Relaxed surfaces of SrTi7Rb31LaO32 (P1)

Miller indices refer to the conventional cell with roughly a = 13.6 Å, b = 13.5 Å, c = 9.8 Å, alpha = 71.8°, beta = 79.6°, gamma = 65.5°. A slab's termination, or an adsorbate's site, needn't be the most stable one. Unless it was free, the lattice is the bulk crystal's, which may come from another functional.

A (110) slab (1 La, 32 O, 31 Rb, 1 Sr and 7 Ti atoms), relaxed in r2SCAN with the first 32 atoms held:
72
Lattice="9.7384 0 0 1.8152 14.4446 0 0 0 27.2791" pbc="T T F"
Ti 9.074 14.271 11.618
O 6.408 4.929 11.742
Rb 9.587 10.672 11.807
O 7.863 12.953 11.847
O 6.423 1.463 12.108
O 2.571 2.194 12.088
O 7.547 8.857 12.148
O 9.95 5.719 12.193
La 5.034 3.364 12.252
O 3.169 9.728 12.296
Rb 4.898 7.412 12.529
Rb 5.892 10.911 12.545
O 10.486 13.845 12.685
Rb 5.814 14.362 13.002
Rb 1.278 7.967 13.362
Rb 1.724 4.324 13.808
Rb 0.711 0.988 13.928
Rb 2.471 11.835 13.954
Rb 7.864 5.173 14.353
O 4.846 4.028 14.589
Rb 8.728 12.362 14.813
O 3.091 6.458 14.888
Rb 7.616 8.955 14.874
Rb 6.944 1.671 14.979
O 10.486 10.07 15.125
O 9.467 3.102 15.332
O 5.983 11.329 15.435
O 3.993 13.635 15.389
O 5.876 6.789 15.485
Rb 3.872 9.136 15.526
Ti 4.511 5.604 15.609
O 6.837 14.211 15.672
Rb 10.218 8.404 8.13
Rb 0.194 1.014 8.208
O 8.072 7.088 8.899
Rb 5.767 1.626 8.971
Rb 5.524 5.81 9.05
Rb 6.476 9.198 9.303
O 2.918 0.654 9.477
Rb 6.259 12.863 9.481
O 1.106 2.97 9.571
O 1.618 10.147 9.813
O 7.792 0.003 9.884
O 3.855 8.016 9.933
O 4.059 3.424 10.038
Rb 1.81 5.671 10.013
O 4.474 10.998 10.047
Ti 2.606 2.272 10.252
Rb 2.346 12.846 10.283
Ti 3.254 9.678 10.464
Sr 8.106 6.752 11.204
Rb 8.883 3.25 11.397
Ti 5.523 12.979 16.117
Rb 3.375 2.104 16.183
Ti 10.354 10.092 16.943
Rb 1.315 6.858 16.98
Ti 9.373 3.013 17.143
O 4.192 5.068 17.344
O 9.014 8.904 17.364
O 8.01 1.826 17.543
O 9.917 11.796 17.533
Rb 2.31 14.207 17.506
O 2.195 9.481 17.62
O 1.207 2.371 17.793
Rb 7.359 6.866 17.806
O 9.01 4.667 17.877
O 5.382 12.832 17.935
Rb 7.201 10.746 18.093
Rb 8.27 14.049 18.08
Rb 6.359 3.706 18.457
Rb 3.259 11.36 18.963
Rb 2.097 4.392 19.071

A (110) slab (1 La, 32 O, 31 Rb, 1 Sr and 7 Ti atoms), relaxed in r2SCAN with the first 33 atoms held:
72
Lattice="9.7384 0 0 1.8152 14.4446 0 0 0 27.419" pbc="T T F"
Rb 3.337 9.781 11.6
Ti 1.671 6.385 11.758
Rb 2.184 2.786 11.947
O 10.558 11.488 11.882
O 10.198 5.067 11.987
O 10.574 8.022 12.248
O 6.721 8.753 12.228
O 0.144 0.971 12.288
O 4.362 12.277 12.333
O 5.505 1.842 12.436
La 9.185 9.923 12.392
Rb 8.227 3.025 12.685
Rb 9.049 13.971 12.669
O 3.083 5.959 12.825
Rb 8.149 6.476 13.142
Rb 3.614 0.081 13.502
Rb 5.875 10.882 13.948
Rb 4.806 3.949 14.094
Rb 4.862 7.547 14.068
Rb 2.276 11.732 14.493
O 8.996 10.587 14.729
Rb 0.213 1.069 15.014
Rb 1.325 4.476 14.952
O 7.241 13.017 15.028
Rb 1.356 8.23 15.119
O 3.083 2.184 15.265
O 6.329 5.749 15.529
O 3.879 9.661 15.472
O 8.318 3.443 15.575
O 10.027 13.347 15.625
Rb 6.208 1.251 15.666
Ti 8.662 12.163 15.749
O 9.172 6.325 15.812
Rb 3.639 11.224 8.04
Rb 3.039 0.562 8.39
Rb 4.408 7.334 8.434
O 2.685 13.363 8.984
Rb 9.878 8.123 9.173
Rb 9.574 12.338 9.294
Rb 8.851 1.215 9.527
O 7.033 7.243 9.639
O 5.212 9.58 9.634
Rb 8.605 4.979 9.67
O 6.126 0.109 10.032
O 4.002 2.341 9.957
O 2.23 6.563 10.013
O 8.167 10.005 10.15
O 6.889 3.048 10.165
Ti 6.719 8.862 10.395
Rb 6.208 12.283 10.498
Ti 5.613 1.803 10.616
Rb 4.741 4.967 10.67
Sr 2.532 13.287 11.402
Ti 7.878 5.103 16.259
Rb 7.498 8.538 16.522
Ti 2.896 2.219 17.094
Ti 3.734 9.479 17.3
Rb 5.626 13.474 17.364
O 1.602 0.949 17.464
O 8.32 11.628 17.459
O 2.275 3.891 17.556
O 2.231 8.484 17.637
O 4.49 1.669 17.72
O 7.837 5.085 18.049
Rb 4.977 5.697 18.046
O 5.234 8.712 17.971
Rb 1.845 13.379 17.989
O 3.505 11.139 18.087
Rb 9.364 2.813 18.294
Rb 0.858 6.147 18.269
Rb 10.501 10.306 18.742
Rb 6.109 10.753 19.271

A (010) slab (1 La, 32 O, 31 Rb, 1 Sr and 7 Ti atoms), relaxed in r2SCAN with the first 30 atoms held:
72
Lattice="9.7384 0 0 -2.3354 13.705 0 0 0 27.7948" pbc="T T F"
O 3.442 2.942 11.645
Ti 3.729 8.623 11.776
O 2.178 9.597 11.896
O 6.423 13.589 11.866
Rb 1.728 5.268 12.051
O 6.338 2.723 12.283
O 4.906 0.32 12.453
O 5.021 9.697 12.53
Rb 0.711 11.827 12.526
O 3.723 7.076 12.742
Rb 1.522 1.425 12.932
Rb 0.172 8.081 13.289
La 7.37 0.86 13.504
Rb 7.928 4.743 13.546
Rb 6.944 11.36 13.689
Rb 6.275 7.604 13.915
Rb 4.283 4.007 14.249
O 8.743 2.177 14.491
O 0.633 5.612 14.468
Rb 3.285 10.647 14.668
O -0.271 11.895 15.062
Rb 4.06 0.139 15.184
O 8.016 9.341 15.237
O 2.547 2.263 15.396
Rb 2.776 7.023 15.362
O 4.846 13.035 15.392
Sr 0.674 3.624 15.695
O 1.171 9.334 15.792
O 6.082 5.65 16.027
Ti -0.359 10.31 15.986
Rb 7.37 0.527 7.998
Rb 1.962 7.05 8.602
Rb 2.941 0.065 8.892
O 7.267 5.632 9.022
O -0.533 7.97 9.193
O 0.262 0.988 9.307
Rb 1.903 3.207 9.268
O 6.103 12.21 9.279
Rb 0.731 10.088 9.641
O 5.24 1.434 9.715
Rb 6.62 9.26 9.684
O 0.304 5.196 9.843
Ti 8.606 6.394 9.91
Rb 7.993 3.169 9.971
O 4.022 8.235 10.034
Ti 7.277 13.164 10.231
O -0.897 12.266 10.501
Rb 5.268 5.674 10.703
Rb 4.044 11.89 10.971
Ti 4.916 1.875 11.444
O 7.966 6.646 11.64
Rb 0.455 0.161 16.129
Rb -0.924 6.915 16.525
Rb 7.075 3.149 16.637
Rb 5.794 9.173 16.892
Ti 4.603 12.903 17.232
O 3.86 11.282 17.615
O 5.784 0.525 17.736
Ti 5.491 6.026 17.74
O 3.859 6.877 17.807
O -0.511 10.607 17.809
Rb 3.836 2.389 17.867
O -0.073 3.834 18.134
O 6.166 13.115 18.142
Rb 2.234 9.104 18.198
Rb 1.432 12.385 18.363
O 6.744 7.114 18.479
O 5.434 4.442 18.673
Rb 2.264 5.129 19.032
Rb 8.256 1.718 19.317
Rb 7.135 10.949 19.29
Rb 7.891 5.202 19.817
